Relaxed structures from a DFT study of NiCp(NO) adsorbed on Ni/Si-terminated NiSi(111)

They can include metastable forms and reference structures, such as a clean host or a free molecule. Learned potentials proposed many of the starting structures, and made any amorphous part.

A slab (C5H5NNi43OSi48), relaxed in rev-vdW-DF2 with the first 51 atoms held:
103
Lattice="12.2077 0 0 -3.6401 9.4845 0 0 0 25" pbc="T T F"
Si 10.925 0.632 6
Si 5.643 3.794 6
Si 0.36 6.955 6
Ni 10.224 2.833 6.214
Ni 4.942 5.995 6.214
Ni -0.341 9.156 6.214
Si 5.426 0.475 6.349
Si 0.144 3.637 6.349
Si 7.069 6.798 6.349
Si 1.746 1.488 6.425
Si 8.671 4.65 6.425
Si 3.389 7.811 6.425
Ni 3.874 2.291 6.56
Ni -1.409 5.453 6.56
Ni 5.516 8.614 6.56
Si 8.455 1.331 6.774
Si 3.172 4.492 6.774
Si -2.11 7.654 6.774
Ni 6.365 2.25 7.511
Ni 1.083 5.412 7.511
Ni 8.008 8.573 7.511
Ni -0.119 1.743 7.78
Ni 6.806 4.905 7.78
Ni 1.523 8.066 7.78
Si 9.998 2.662 8.517
Si 4.716 5.824 8.517
Si -0.567 8.985 8.517
Ni 2.372 1.702 8.731
Ni 9.297 4.863 8.731
Ni 4.015 8.025 8.731
Si 6.102 0.357 8.942
Si 4.499 2.505 8.866
Si 0.82 3.518 8.942
Si -0.783 5.667 8.866
Si 7.745 6.68 8.942
Si 6.142 8.828 8.866
Ni 8.229 1.16 9.077
Ni 2.947 4.321 9.077
Ni -2.336 7.483 9.077
Si 0.603 0.2 9.291
Si 7.528 3.361 9.291
Si 2.246 6.522 9.291
Ni 10.721 1.119 10.028
Ni 5.438 4.28 10.028
Ni 0.156 7.441 10.028
Ni 4.236 0.612 10.296
Ni -1.046 3.773 10.296
Ni 5.879 6.934 10.296
Si 2.147 1.531 11.033
Si 9.072 4.692 11.033
Si 3.789 7.854 11.033
Ni 6.729 0.544 11.245
Ni 8.36 6.888 11.238
Ni 1.399 3.734 11.343
Si 8.873 1.331 11.425
Si 5.185 2.357 11.442
Si 3.547 4.485 11.379
Si -0.137 5.548 11.434
Si -1.711 7.668 11.41
Si 6.812 8.694 11.501
Ni 7.321 3.153 11.563
Ni 2.021 6.317 11.56
Ni -3.265 9.479 11.593
Si -0.323 2.198 11.808
Si 6.642 5.385 11.791
Si 1.308 8.544 11.798
Ni 9.791 3.132 12.535
Ni 4.499 6.279 12.478
Ni -0.809 9.444 12.542
Ni 3.297 2.571 12.807
Ni -2.028 5.802 12.834
Ni 4.931 8.944 12.864
Si 6.542 0.234 13.647
Ni 0.433 5.781 13.592
Ni 5.768 2.461 13.672
Si 8.161 6.628 13.65
Si 4.383 4.304 13.808
Ni 7.309 8.803 13.785
Si 7.899 3.147 13.939
Si 2.593 6.535 13.875
Ni -0.442 1.859 14.037
Si 1.449 3.376 14.025
Ni 6.499 4.989 13.999
Ni 1.093 8.226 14.007
Si -2.743 9.479 13.963
Si 9.538 1.246 14.053
Si -0.95 4.084 14.054
Si -1.097 7.568 14.055
Si 4.169 0.934 14.229
Si 5.691 7.186 14.261
N 3.207 5.13 14.894
O 2.19 4.208 15.429
Ni 4.833 5.8 15.894
H 7.413 5.331 16.974
C 6.382 5.54 17.245
H 6.312 7.803 17.217
C 5.789 6.86 17.36
H 5.502 3.504 17.567
C 5.385 4.584 17.582
C 4.433 6.697 17.776
C 4.184 5.296 17.884
H 3.713 7.492 17.948
H 3.221 4.84 18.102

A slab (C5H5NNi43OSi48), relaxed in rev-vdW-DF2 with the first 51 atoms held:
103
Lattice="12.2077 0 0 -3.6401 9.4845 0 0 0 25" pbc="T T F"
Si 10.925 0.632 6
Si 5.643 3.794 6
Si 0.36 6.955 6
Ni 10.224 2.833 6.214
Ni 4.942 5.995 6.214
Ni -0.341 9.156 6.214
Si 5.426 0.475 6.349
Si 0.144 3.637 6.349
Si 7.069 6.798 6.349
Si 1.746 1.488 6.425
Si 8.671 4.65 6.425
Si 3.389 7.811 6.425
Ni 3.874 2.291 6.56
Ni -1.409 5.453 6.56
Ni 5.516 8.614 6.56
Si 8.455 1.331 6.774
Si 3.172 4.492 6.774
Si -2.11 7.654 6.774
Ni 6.365 2.25 7.511
Ni 1.083 5.412 7.511
Ni 8.008 8.573 7.511
Ni -0.119 1.743 7.78
Ni 6.806 4.905 7.78
Ni 1.523 8.066 7.78
Si 9.998 2.662 8.517
Si 4.716 5.824 8.517
Si -0.567 8.985 8.517
Ni 2.372 1.702 8.731
Ni 9.297 4.863 8.731
Ni 4.015 8.025 8.731
Si 6.102 0.357 8.942
Si 4.499 2.505 8.866
Si 0.82 3.518 8.942
Si -0.783 5.667 8.866
Si 7.745 6.68 8.942
Si 6.142 8.828 8.866
Ni 8.229 1.16 9.077
Ni 2.947 4.321 9.077
Ni -2.336 7.483 9.077
Si 0.603 0.2 9.291
Si 7.528 3.361 9.291
Si 2.246 6.522 9.291
Ni 10.721 1.119 10.028
Ni 5.438 4.28 10.028
Ni 0.156 7.441 10.028
Ni 4.236 0.612 10.296
Ni -1.046 3.773 10.296
Ni 5.879 6.934 10.296
Si 2.147 1.531 11.033
Si 9.072 4.692 11.033
Si 3.789 7.854 11.033
Ni 6.717 0.565 11.238
Ni 1.447 3.706 11.245
Ni 8.324 6.896 11.343
Si 8.854 1.345 11.41
Si 3.591 4.492 11.425
Si -0.098 5.519 11.442
Si -1.735 7.647 11.379
Si 6.788 8.709 11.434
Si 5.17 2.37 11.501
Ni 7.3 3.156 11.593
Ni 2.038 6.315 11.563
Ni -3.261 9.479 11.56
Si -0.335 2.221 11.798
Si 6.602 5.359 11.808
Si 1.36 8.546 11.791
Ni 9.756 3.12 12.542
Ni 4.509 6.293 12.535
Ni -0.784 9.441 12.478
Ni -1.985 5.732 12.807
Ni 4.897 8.963 12.834
Ni 3.289 2.62 12.864
Si 6.519 0.305 13.65
Si 1.26 3.396 13.647
Ni 7.358 8.942 13.592
Ni 0.485 5.622 13.671
Ni 5.666 2.48 13.785
Si -0.9 7.466 13.808
Si 0.951 0.212 13.875
Si 2.616 6.309 13.939
Ni -0.549 1.903 14.007
Si 7.822 3.156 13.963
Ni 6.483 5.02 14.037
Si 8.374 6.537 14.025
Ni 1.216 8.15 13.999
Si 9.468 1.245 14.055
Si 4.255 4.407 14.053
Si 5.975 7.245 14.054
Si -1.113 4.096 14.229
Si 4.048 0.863 14.262
N -2.076 8.291 14.893
O 9.115 7.369 15.428
Ni -0.449 8.959 15.895
H 2.142 8.555 16.967
H 4.613 1.508 17.235
C 1.105 8.733 17.241
C 4.117 0.55 17.371
H 0.285 6.669 17.548
C 0.137 7.745 17.573
C 2.766 0.344 17.784
C -1.082 8.419 17.881
H 2.024 1.117 17.964
H -2.032 7.935 18.096

A slab (C5H5NNi43OSi48), relaxed in rev-vdW-DF2 with the first 51 atoms held:
103
Lattice="12.2077 0 0 -3.6401 9.4845 0 0 0 25" pbc="T T F"
Si 10.925 0.632 6
Si 5.643 3.794 6
Si 0.36 6.955 6
Ni 10.224 2.833 6.214
Ni 4.942 5.995 6.214
Ni -0.341 9.156 6.214
Si 5.426 0.475 6.349
Si 0.144 3.637 6.349
Si 7.069 6.798 6.349
Si 1.746 1.488 6.425
Si 8.671 4.65 6.425
Si 3.389 7.811 6.425
Ni 3.874 2.291 6.56
Ni -1.409 5.453 6.56
Ni 5.516 8.614 6.56
Si 8.455 1.331 6.774
Si 3.172 4.492 6.774
Si -2.11 7.654 6.774
Ni 6.365 2.25 7.511
Ni 1.083 5.412 7.511
Ni 8.008 8.573 7.511
Ni -0.119 1.743 7.78
Ni 6.806 4.905 7.78
Ni 1.523 8.066 7.78
Si 9.998 2.662 8.517
Si 4.716 5.824 8.517
Si -0.567 8.985 8.517
Ni 2.372 1.702 8.731
Ni 9.297 4.863 8.731
Ni 4.015 8.025 8.731
Si 6.102 0.357 8.942
Si 4.499 2.505 8.866
Si 0.82 3.518 8.942
Si -0.783 5.667 8.866
Si 7.745 6.68 8.942
Si 6.142 8.828 8.866
Ni 8.229 1.16 9.077
Ni 2.947 4.321 9.077
Ni -2.336 7.483 9.077
Si 0.603 0.2 9.291
Si 7.528 3.361 9.291
Si 2.246 6.522 9.291
Ni 10.721 1.119 10.028
Ni 5.438 4.28 10.028
Ni 0.156 7.441 10.028
Ni 4.236 0.612 10.296
Ni -1.046 3.773 10.296
Ni 5.879 6.934 10.296
Si 2.147 1.531 11.033
Si 9.072 4.692 11.033
Si 3.789 7.854 11.033
Ni 8.367 6.892 11.215
Ni 6.705 0.566 11.28
Ni 1.435 3.73 11.254
Si 8.856 1.333 11.42
Si 5.183 2.384 11.414
Si 3.577 4.541 11.416
Si -1.715 7.67 11.389
Si -0.124 5.543 11.482
Ni 2.023 6.311 11.548
Si 6.831 8.691 11.515
Ni 0.395 0.034 11.603
Ni 7.316 3.174 11.592
Si -0.322 2.221 11.801
Si 6.613 5.399 11.789
Si 1.325 8.529 11.792
Ni 9.767 3.14 12.534
Ni -0.79 9.446 12.497
Ni 3.346 2.6 12.725
Ni 4.447 6.293 12.695
Ni -2.013 5.78 12.828
Ni 4.937 8.919 12.867
Si 1.027 3.614 13.591
Si 8.204 6.651 13.608
Si 6.518 0.202 13.667
Ni 5.766 2.417 13.65
Ni 0.393 5.788 13.725
Ni 7.41 8.896 13.754
Si 2.506 6.682 13.853
Si 9.478 1.232 14.036
Ni -0.551 1.912 13.984
Si 7.878 3.189 13.961
Si 4.419 4.262 13.951
Ni 6.498 5.041 13.986
Si -1.17 7.595 14.001
Ni 1.003 8.296 13.989
Si 1.02 0.133 14.062
Si 4.024 0.988 14.281
Si -1.258 4.142 14.35
Si 5.891 7.268 14.3
N 2.399 3.014 14.545
O 3.206 4.109 15.145
Ni 2.196 1.483 15.659
H -2.797 8.806 16.933
C 1.377 0.248 17.133
H -0.116 9.061 17.234
C 2.796 0.381 17.303
C 0.782 1.536 17.347
H -0.278 1.766 17.273
C 3.07 1.754 17.596
C 1.826 2.454 17.614
H 4.052 2.193 17.75
H 1.711 3.529 17.739

A slab (C5H5NNi43OSi48), relaxed in rev-vdW-DF2 with the first 51 atoms held:
103
Lattice="12.2077 0 0 -3.6401 9.4845 0 0 0 25" pbc="T T F"
Si 10.925 0.632 6
Si 5.643 3.794 6
Si 0.36 6.955 6
Ni 10.224 2.833 6.214
Ni 4.942 5.995 6.214
Ni -0.341 9.156 6.214
Si 5.426 0.475 6.349
Si 0.144 3.637 6.349
Si 7.069 6.798 6.349
Si 1.746 1.488 6.425
Si 8.671 4.65 6.425
Si 3.389 7.811 6.425
Ni 3.874 2.291 6.56
Ni -1.409 5.453 6.56
Ni 5.516 8.614 6.56
Si 8.455 1.331 6.774
Si 3.172 4.492 6.774
Si -2.11 7.654 6.774
Ni 6.365 2.25 7.511
Ni 1.083 5.412 7.511
Ni 8.008 8.573 7.511
Ni -0.119 1.743 7.78
Ni 6.806 4.905 7.78
Ni 1.523 8.066 7.78
Si 9.998 2.662 8.517
Si 4.716 5.824 8.517
Si -0.567 8.985 8.517
Ni 2.372 1.702 8.731
Ni 9.297 4.863 8.731
Ni 4.015 8.025 8.731
Si 6.102 0.357 8.942
Si 4.499 2.505 8.866
Si 0.82 3.518 8.942
Si -0.783 5.667 8.866
Si 7.745 6.68 8.942
Si 6.142 8.828 8.866
Ni 8.229 1.16 9.077
Ni 2.947 4.321 9.077
Ni -2.336 7.483 9.077
Si 0.603 0.2 9.291
Si 7.528 3.361 9.291
Si 2.246 6.522 9.291
Ni 10.721 1.119 10.028
Ni 5.438 4.28 10.028
Ni 0.156 7.441 10.028
Ni 4.236 0.612 10.296
Ni -1.046 3.773 10.296
Ni 5.879 6.934 10.296
Si 2.147 1.531 11.033
Si 9.072 4.692 11.033
Si 3.789 7.854 11.033
Ni 6.729 0.544 11.245
Ni 8.359 6.888 11.238
Ni 1.399 3.734 11.341
Si 8.873 1.331 11.426
Si 5.184 2.357 11.442
Si 3.547 4.486 11.379
Si -0.137 5.548 11.434
Si -1.711 7.667 11.411
Si 6.812 8.693 11.501
Ni 7.321 3.153 11.563
Ni 2.021 6.317 11.559
Ni -3.265 9.479 11.593
Si -0.323 2.198 11.808
Si 6.642 5.385 11.792
Si 1.308 8.544 11.798
Ni 9.792 3.132 12.535
Ni 4.5 6.279 12.477
Ni -0.809 9.444 12.542
Ni 3.296 2.572 12.808
Ni -2.028 5.801 12.834
Ni 4.931 8.943 12.864
Si 6.542 0.234 13.646
Ni 0.434 5.781 13.592
Ni 5.767 2.461 13.672
Si 8.161 6.626 13.652
Si 4.382 4.305 13.806
Ni 7.309 8.802 13.785
Si 7.899 3.146 13.938
Si 2.594 6.537 13.873
Ni -0.441 1.859 14.037
Si 1.45 3.38 14.028
Ni 6.498 4.987 14
Ni 1.093 8.226 14.007
Si -2.743 9.479 13.963
Si 9.539 1.245 14.053
Si -0.949 4.084 14.054
Si -1.097 7.567 14.055
Si 4.169 0.934 14.229
Si 5.692 7.185 14.264
N 3.21 5.133 14.894
O 2.194 4.212 15.432
Ni 4.83 5.808 15.898
H 7.101 4.565 17.122
H 6.909 7.273 17.076
C 6.206 5.141 17.34
C 6.096 6.582 17.288
C 4.937 4.627 17.697
C 4.757 6.942 17.676
H 4.667 3.577 17.776
H 4.363 7.952 17.752
C 4.044 5.737 17.894
H 2.984 5.655 18.123

A slab (C5H5NNi43OSi48), relaxed in rev-vdW-DF2 with the first 51 atoms held:
103
Lattice="12.2077 0 0 -3.6401 9.4845 0 0 0 25" pbc="T T F"
Si 10.925 0.632 6
Si 5.643 3.794 6
Si 0.36 6.955 6
Ni 10.224 2.833 6.214
Ni 4.942 5.995 6.214
Ni -0.341 9.156 6.214
Si 5.426 0.475 6.349
Si 0.144 3.637 6.349
Si 7.069 6.798 6.349
Si 1.746 1.488 6.425
Si 8.671 4.65 6.425
Si 3.389 7.811 6.425
Ni 3.874 2.291 6.56
Ni -1.409 5.453 6.56
Ni 5.516 8.614 6.56
Si 8.455 1.331 6.774
Si 3.172 4.492 6.774
Si -2.11 7.654 6.774
Ni 6.365 2.25 7.511
Ni 1.083 5.412 7.511
Ni 8.008 8.573 7.511
Ni -0.119 1.743 7.78
Ni 6.806 4.905 7.78
Ni 1.523 8.066 7.78
Si 9.998 2.662 8.517
Si 4.716 5.824 8.517
Si -0.567 8.985 8.517
Ni 2.372 1.702 8.731
Ni 9.297 4.863 8.731
Ni 4.015 8.025 8.731
Si 6.102 0.357 8.942
Si 4.499 2.505 8.866
Si 0.82 3.518 8.942
Si -0.783 5.667 8.866
Si 7.745 6.68 8.942
Si 6.142 8.828 8.866
Ni 8.229 1.16 9.077
Ni 2.947 4.321 9.077
Ni -2.336 7.483 9.077
Si 0.603 0.2 9.291
Si 7.528 3.361 9.291
Si 2.246 6.522 9.291
Ni 10.721 1.119 10.028
Ni 5.438 4.28 10.028
Ni 0.156 7.441 10.028
Ni 4.236 0.612 10.296
Ni -1.046 3.773 10.296
Ni 5.879 6.934 10.296
Si 2.147 1.531 11.033
Si 9.072 4.692 11.033
Si 3.789 7.854 11.033
Ni 8.374 6.878 11.214
Ni 6.702 0.559 11.289
Ni 1.415 3.728 11.326
Si 8.857 1.328 11.422
Si 5.203 2.393 11.386
Si 3.572 4.553 11.392
Si -1.693 7.662 11.443
Si -0.126 5.541 11.509
Si 6.81 8.679 11.504
Ni 7.332 3.174 11.582
Ni 2.022 6.325 11.568
Ni -3.263 9.471 11.557
Si -0.341 2.184 11.779
Si 6.623 5.395 11.792
Si 1.298 8.543 11.807
Ni 9.788 3.131 12.531
Ni 4.47 6.304 12.604
Ni -0.814 9.479 12.562
Ni 3.356 2.629 12.653
Ni -1.988 5.775 12.898
Ni 4.915 8.924 12.871
Ni 5.773 2.484 13.6
Si 8.196 6.636 13.615
Si 6.511 0.26 13.685
Si 1.131 3.356 13.699
Ni 0.508 5.622 13.741
Ni 7.348 8.855 13.729
Si 0.911 0.086 13.929
Si 7.888 3.185 13.949
Si 2.574 6.63 13.87
Si 9.468 1.231 14.044
Ni -0.547 1.862 13.991
Si 4.326 4.298 14.02
Ni 6.473 5.015 13.983
Ni 1.038 8.31 14.025
Si -1.114 7.595 14.067
Si 4.07 1.065 14.25
Si -1.199 4.082 14.315
Si 5.855 7.225 14.295
N 2.716 3.182 14.58
O 3.091 2 15.385
Ni 2.628 4.944 15.503
H 3.318 7.437 16.683
H 0.717 6.679 16.801
C 2.957 6.436 16.909
C 1.571 6.04 17.011
C 3.762 5.309 17.27
H 4.848 5.283 17.302
C 1.534 4.68 17.401
H 0.64 4.072 17.518
C 2.883 4.228 17.556
H 3.184 3.208 17.781
